Relaxed structures: amorphous Al40Hf30Ta30 oxide

A learned potential made each cell by melting and quenching, and DFT then relaxed it at 0 K.

A cell of the glass, with its volume free (Al14Hf10O66Ta10), relaxed in r2SCAN+rVV10:
100
Lattice="10.6729 0 0 0 10.6729 0 0 0 10.6729" pbc="T T T"
O 5.391 8.244 0.203
O 5.91 5.589 0.453
Al 7.428 4.68 0.582
O 8.596 6.067 0.633
O 10.043 0.453 0.7
O 5.76 1.888 0.735
Ta 1.886 2.782 0.705
O 0.094 3.091 0.92
O 0.881 6.711 0.925
O 2.677 9.444 0.913
Al 0.962 10.148 0.988
O 3.426 6.452 1.091
Al 5.169 6.957 1.526
O 1.718 1.095 1.628
O 8.19 3.475 1.611
Ta 9.297 1.97 1.732
O 2.952 3.911 1.77
O 9.45 8.133 1.788
Al 8.189 6.96 2.143
O 7.799 0.905 2.23
Ta 6.246 2.06 2.546
O 6.606 7.395 2.519
O 5.997 3.91 2.65
O 4.445 8.408 2.662
Al 2.794 8.988 2.738
O 0.854 9.524 2.671
Ta 2.76 5.634 2.826
O 0.951 4.825 3.037
O 4.606 5.918 3.309
O 2.035 7.402 3.323
O 4.851 1.296 3.411
O 10.099 1.732 3.376
O 9.072 6.181 3.397
Hf 10.61 7.67 3.454
Hf 1.286 0.757 3.759
O 3 10.396 3.828
Al 5.672 8.321 3.936
Al 5.699 4.75 4.11
O 6.409 10.018 4.345
O 1.74 2.511 4.623
O 9.375 8.694 4.602
Al 4.595 0.063 4.687
O 7.021 2.367 4.673
Ta 0.964 4.183 4.802
O 2.671 5.133 4.814
Al 8.929 5.396 4.98
O 9.666 3.718 5.088
O 7.14 5.118 5.067
O 0.133 6.186 5.065
O 6.895 7.693 5.065
O 4.415 8.997 5.33
O 0.625 10.476 5.283
Al 8.608 2.243 5.437
O 4.756 3.937 5.353
Ta 7.904 9.463 5.477
O 8.672 0.49 5.731
O 4.616 1.096 6.179
O 4.842 6.692 6.415
Hf 5.964 2.755 6.476
O 8.907 6.04 6.7
Hf 6.879 6.477 6.698
Hf 3.715 5.055 6.817
O 1.11 4.47 6.871
O 2.337 6.707 7.046
Hf 3.699 8.269 7.035
O 7.963 2.725 7.075
Hf 0.234 6.571 7.096
O 0.118 8.459 7.177
O 7.543 8.765 7.222
Hf 0.705 10.326 7.159
O 1.387 1.598 7.331
O 5.821 4.623 7.509
O 2.706 10.078 7.539
O 3.304 3.231 7.687
Hf 3.642 1.239 8.011
O 9.789 0.167 8.345
Ta 1.222 3.177 8.325
O 5.635 1.913 8.374
O 5.058 8.863 8.381
O 10.099 3.206 8.733
O 6.666 6.772 8.705
Al 8.357 2.953 8.785
Al 6.82 8.536 8.916
O 4.003 5.591 9.001
O 0.257 6.411 9.165
Al 5.803 5.307 9.269
O 2.754 8.052 9.275
O 7.325 4.151 9.584
O 2.167 1.834 9.689
O 8.551 8.412 9.726
O 6.998 10.197 9.663
O 4.382 0.324 9.774
Al 6.185 1.132 9.886
O 1.794 4.255 9.905
Ta 8.996 10.358 9.883
O 8.124 1.594 9.951
Hf 2.361 6.218 10.046
Ta 4.005 9.18 10.153
O 0.142 9.151 10.362
Ta 10.049 7.324 10.642

A cell of the glass, with its volume free (Al14Hf11O68Ta10), relaxed in r2SCAN+rVV10:
103
Lattice="10.683 0 0 0 10.683 0 0 0 10.683" pbc="T T T"
Hf 6.427 7.826 0.256
O 10.544 0.137 0.512
O 7.915 6.502 0.588
O 6.101 9.972 0.63
Hf 3.688 6.047 0.677
O 1.704 5.362 1.001
O 8.652 1.887 1.243
Ta 7.245 0.499 1.531
O 1.931 2.955 1.542
O 9.904 5.887 1.538
O 4.763 7.706 1.507
O 5.772 2.081 1.599
Ta 3.732 2.555 1.597
Hf 2.92 8.958 1.583
O 0.773 8.378 1.829
O 4.437 4.309 1.864
O 7.948 4.261 2.033
O 8.621 10.038 2.133
Ta 0.832 6.487 2.249
Ta 0.064 10.315 2.249
O 1.939 10.586 2.325
O 6.944 7.745 2.39
O 2.791 6.979 2.526
Ta 8.119 6.207 2.562
Al 9.167 2.763 2.741
Hf 6.346 3.557 2.965
O 4.278 9.494 3.176
O 6.44 0.346 3.297
O 10.302 1.321 3.261
Al 5.47 8.13 3.308
O 3.755 1.781 3.444
O 10 4.06 3.538
O 6.716 5.478 3.846
O 9.124 7.24 3.797
Al 4.76 0.332 3.865
O 7.761 2.4 3.875
O 1.107 5.863 3.984
O 10.457 9.54 4.156
Al 2.875 6.575 4.294
O 4.64 7.095 4.473
O 5.322 3.396 4.723
O 3.417 4.92 4.689
Al 8.769 8.867 4.674
Al 10.162 0.699 4.938
Al 3.522 3.058 4.907
O 6.85 8.54 4.89
Al 7.113 1.072 5.042
O 2.165 8.022 5.027
O 8.526 10.676 5.124
O 1.739 3.022 5.249
Hf 0.239 4.354 5.193
Hf 5.293 5.366 5.43
O 5.458 0.418 5.487
O 1.006 0.178 5.848
O 10.216 2.204 6.041
Ta 0.91 8.938 5.997
O 3.567 1.872 6.281
O 9.725 8.546 6.32
O 9.213 4.579 6.417
O 1.085 5.785 6.473
O 7.286 1.997 6.591
Ta 6.131 8.438 6.676
Al 8.782 2.876 6.819
O 6.596 4.715 6.926
Al 4.484 0.513 7.04
Hf 1.673 1.805 6.982
O 4.413 9.342 6.979
O 5.393 6.756 7.06
O 3.998 4.64 7.193
Al 8.07 5.619 7.292
O 7.811 7.35 7.257
O 7.219 9.708 7.61
O 1.468 8.869 7.729
Ta 2.176 5.427 7.912
O 2.885 0.398 8.099
O 1.796 3.464 8.067
O 3.181 6.961 8.123
Ta 9.015 8.806 8.328
O 5.559 0.779 8.419
Al 6.909 1.975 8.481
O 8.674 2.579 8.523
Ta 5.334 4.973 8.56
O 9.717 10.498 8.621
Hf 3.29 8.795 8.824
O 8.031 5.25 8.98
O 5.932 3.355 9.091
O 9.883 7.418 9.225
O 0.817 5.425 9.287
O 5.303 8.712 9.282
Al 6.455 10.158 9.361
O 0.989 1.665 9.473
O 3.392 4.783 9.719
Al 2.518 0.841 9.761
O 7.791 8.873 9.835
O 7.509 0.879 9.977
Hf 9.585 1.533 10.025
Hf 9.519 5.615 10.14
O 5.445 6.149 10.143
Hf 1.505 3.631 10.25
O 3.486 2.122 10.443
O 10.199 3.586 10.514
O 2.981 10.063 10.537
O 2.796 7.654 10.574

A cell of the glass, with its volume free (Al14Hf10O66Ta10), relaxed in r2SCAN+rVV10:
100
Lattice="10.7777 0 0 0 10.7777 0 0 0 10.7777" pbc="T T T"
O 5.864 0.032 0.151
O 2.351 7.356 0.249
O 10.579 1.528 0.604
Hf 10.311 10.212 0.622
Ta 2.983 8.882 0.987
Ta 7.902 3.974 1.062
O 8.075 6.07 1.144
O 4.526 1.881 1.288
O 7.372 2.186 1.283
O 3.374 4.246 1.318
Hf 5.958 6.776 1.291
O 4.74 8.4 1.379
O 9.672 8.103 1.505
O 1.552 10.269 1.647
O 6.119 4.572 1.833
Hf 6.163 0.751 2.035
O 9.431 3.807 2.023
Al 4.823 3.396 2.297
O 9.489 0.029 2.378
Hf 10.349 2.031 2.538
O 1.335 2.782 2.672
Al 2.295 4.167 2.762
Ta 8.89 7.169 2.921
O 2.512 8.544 2.943
O 4.155 0.112 3.185
O 6.931 7.067 3.223
O 1.724 5.653 3.448
O 5.747 2.239 3.451
O 4.375 6.675 3.488
Ta 2.25 10.498 3.527
O 6.965 10.474 3.496
O 3.766 3.765 3.723
O 9.92 5.985 3.804
O 8.807 1.917 3.948
Al 2.686 7.063 3.867
O 0.505 0.525 4.039
O 9.081 8.594 4.082
Hf 8.74 10.582 4.263
O 2.734 1.324 4.84
Ta 4.649 1.345 4.81
Ta 5.75 6.829 4.814
O 10.362 3.75 5.13
O 2.237 9.689 5.205
Al 3.81 4.195 5.44
Hf 0.5 5.612 5.372
O 2.046 7.133 5.51
O 5.119 5.312 5.716
Ta 9.045 2.583 5.778
O 5.355 8.274 5.799
O 5.219 0.071 5.949
O 2.165 4.413 5.934
O 7.259 1.814 6.023
O 7.413 6.469 5.991
Hf 1.133 0.621 6.101
O 10.18 7.284 6.083
O 9.878 0.972 6.175
O 4.546 2.752 6.172
O 8.063 9.634 6.261
Ta 8.66 7.811 6.83
Al 2.041 8.446 6.769
O 0.702 9.726 7.036
Hf 6.785 0.237 7.251
O 1.572 1.946 7.45
O 0.183 5.187 7.387
O 8.932 3.558 7.484
Al 6.719 5.667 7.578
Al 5.018 8.319 7.627
O 3.463 8.943 7.603
Hf 1.649 3.893 7.892
O 6.432 3.935 7.916
Al 4.933 2.981 7.966
O 5.539 6.762 8.088
O 3.651 4.147 8.206
O 8.327 6.2 8.287
O 1.259 7.716 8.267
O 4.91 1.238 8.43
O 6.257 9.412 8.441
O 9.316 8.515 8.466
Al 7.739 2.955 8.637
O 7.61 1.254 8.722
Al 9.762 4.784 8.729
Al 0.262 9.221 8.667
O 0.114 3.324 9.203
O 0.322 0.058 9.485
O 2.027 5.24 9.609
Al 0.689 1.77 9.835
Al 1.141 6.842 9.779
O 2.485 2.076 10.039
O 4.988 3.166 9.975
O 8.325 3.971 9.973
O 10.308 6.026 9.968
Al 6.847 9.605 10.115
Ta 4.179 1.202 10.245
Ta 3.733 4.626 10.229
O 0.163 8.489 10.341
Hf 8.991 7.527 10.372
O 3.35 10.252 10.479
O 4.875 5.994 10.59
O 8.541 9.778 10.557
O 6.917 7.916 10.712

A cell of the glass, with its volume free (Al14Hf10O66Ta10), relaxed in r2SCAN+rVV10:
100
Lattice="10.6963 0 0 0 10.6963 0 0 0 10.6963" pbc="T T T"
Hf 8.749 2.962 0.058
O 0.933 9.47 0.132
Al 9.817 5.682 0.239
O 8.182 5.021 0.442
O 9.332 7.577 0.432
O 2.574 4.651 0.496
O 3.147 10.615 0.521
O 9.142 10.256 0.947
O 0.717 1.452 1.012
Ta 2.639 8.845 1.139
O 3.431 2.434 1.292
O 4.988 4.696 1.373
O 3.976 7.332 1.525
O 0.154 5.912 1.65
O 5.577 1.383 1.74
O 8.611 2.046 1.726
Ta 8.68 8.681 1.848
O 6.834 8.087 1.934
Al 3.918 0.701 2.053
Al 3.309 4.079 2.149
O 4.282 9.598 2.301
Al 1.139 1.736 2.742
O 1.721 8.957 2.709
O 1.59 3.434 2.755
Al 5.878 4.566 2.889
Ta 5.212 8.016 2.88
O 9.96 8.163 3.039
Hf 7.251 1.358 3.116
O 2.662 5.614 3.071
O 2.572 0.775 3.165
Ta 0.711 5.188 3.197
O 7.201 3.601 3.357
O 7.993 10.112 3.415
O 4.377 4.003 3.729
O 5.877 6.168 3.738
O 9.949 4.249 3.792
O 0.274 0.793 3.93
Al 1.576 10.153 4.074
O 5.697 9.236 4.335
Al 8.532 3.589 4.519
O 3.917 7.561 4.463
O 8.109 7.616 4.543
O 6.012 1.399 4.622
O 8.679 1.86 4.65
O 0.64 6.526 4.615
Ta 3.804 5.62 4.722
Ta 10.055 7.81 5.016
Al 7.357 9.241 4.973
Al 9.717 0.505 5.196
O 0.144 9.5 5.21
O 2.747 9.813 5.345
Al 4.388 9.09 5.59
O 8.147 4.745 5.806
Hf 6.924 6.349 5.806
O 2.599 4.959 5.937
O 8.474 10.105 6.05
O 5.101 5.495 6.199
Al 5.629 1.547 6.304
O 2.047 1.678 6.358
O 6.62 8.243 6.412
O 4.709 0.048 6.539
Al 2.96 0.221 6.712
O 10.565 3.879 6.741
O 9.453 7.066 6.655
O 10.043 1.103 6.93
O 4.676 2.857 6.949
O 4.302 8.185 7.093
O 7.075 1.353 7.354
Ta 0.747 2.388 7.442
Hf 9.338 5.218 7.54
Hf 3.704 4.39 7.616
Ta 8.333 0.181 7.939
O 7.134 6.189 7.913
O 1.37 7.892 7.874
Al 3.037 8.161 8.3
O 2.67 10.193 8.266
Hf 5.94 8.048 8.407
O 1.926 3.671 8.469
O 3.519 6.3 8.586
O 8.369 3.998 8.732
O 7.269 9.503 8.659
O 9.994 9.728 8.921
O 0.673 1.564 9.206
O 10.187 6.116 9.216
Hf 0.297 7.973 9.424
O 4.795 4.233 9.473
Al 3.819 10.672 9.532
O 8.87 1.228 9.575
O 3.364 1.89 9.583
Hf 6.784 4.984 9.631
O 4.287 8.821 9.558
O 5.451 0.688 9.827
O 5.846 6.718 10.062
Ta 10.452 0.226 10.428
O 6.74 3.042 10.448
Hf 1.756 2.94 10.483
Hf 3.881 6.052 10.543
O 2.125 7.414 10.522
Ta 5.021 2.288 10.628
O 10.554 3.897 10.673

A cell of the glass, with its volume free (Al13Hf10O67Ta11), relaxed in r2SCAN+rVV10:
101
Lattice="10.5769 0 0 0 10.5769 0 0 0 10.5769" pbc="T T T"
Ta 9.871 2.395 0.095
O 1.676 8.086 0.267
O 2.163 5.355 0.526
O 7.097 5.647 0.547
O 6.31 0.659 0.632
O 9.545 8.445 0.582
O 4.512 2.615 0.657
O 0.926 2.948 0.939
O 6.54 8.225 0.916
Ta 4.36 0.7 1.261
O 4.701 5.195 1.283
O 9.396 1.32 1.584
Al 8.101 8.477 1.648
O 3.697 9.441 1.581
O 7.155 3.051 1.694
O 10.393 6.088 1.671
Ta 0.533 7.998 1.692
Al 5.402 3.719 1.907
Ta 1.129 4.607 1.851
Hf 8.4 5.105 1.977
O 0.958 9.92 2.071
Ta 7.411 1.217 2.19
Hf 5.835 6.743 2.191
O 8.025 6.97 2.545
O 8.188 9.978 2.515
O 3.288 0.974 2.889
O 9.873 3.968 2.869
O 5.716 0.775 2.967
O 6.569 4.993 3.02
O 1.852 7.317 2.955
Al 2.484 9.947 3.067
O 2.202 4.467 3.323
Hf 10.016 0.061 3.406
O 4.893 3.201 3.55
O 10.128 8.507 3.635
O 4.335 6.215 3.662
O 6.038 7.987 3.816
O 8.196 1.646 3.928
O 0.237 1.845 4.024
O 3.39 9.047 4.325
Ta 3 7.141 4.446
O 1.321 10.322 4.532
Hf 4.66 1.373 4.657
Ta 9.721 3.305 4.772
Hf 6.069 4.274 4.896
O 8.261 4.642 4.963
O 2.88 2.396 5.107
Al 2.571 4.135 5.054
Al 1.492 1.35 5.204
O 6.318 10.275 5.311
O 9.282 10.41 5.395
O 0.713 3.908 5.456
Al 7.637 1.035 5.634
O 6.25 2.322 5.552
Ta 6.277 8.402 5.608
O 2.34 5.825 5.714
Hf 10.125 8.545 5.684
O 8.117 7.815 5.791
O 4.298 4.393 5.984
O 6.348 6.005 6.044
O 4.26 7.734 6.089
O 9.035 2.261 6.244
Al 8.304 5.988 6.227
O 10.113 6.521 6.245
O 1.557 8.162 6.152
O 3.72 0.302 6.252
Al 3.05 9.193 6.367
O 0.938 1.467 6.854
Hf 4.519 5.901 7.323
O 7.662 0.529 7.356
Ta 1.125 6.33 7.522
O 8.362 4.886 7.635
O 6.12 8.293 7.589
Hf 9.665 0.819 7.683
O 9.951 9.406 7.826
Al 1.427 2.795 8.01
O 1.125 4.511 7.979
Al 3.6 0.7 8.084
O 2.891 9.615 8.147
O 2.879 6.804 8.193
O 3.022 2.342 8.421
O 5.179 1.377 8.507
O 6.024 6.005 8.698
O 0.175 7.156 8.843
O 4.027 4.608 9.01
O 0.303 1.976 9.106
Hf 6.798 0.41 9.156
O 8.17 6.957 9.238
Al 9.384 8.28 9.234
Al 4.618 2.938 9.304
O 6.412 3.443 9.325
Ta 7.558 4.906 9.308
Ta 6.376 7.854 9.46
O 7.833 9.281 9.463
O 8.633 1.33 9.56
O 5.295 9.525 9.568
Hf 3.327 8.936 10.041
O 3.318 0.446 10.257
O 4.477 7.25 10.315
Al 3.755 5.608 10.435
O 9.068 4.103 10.562
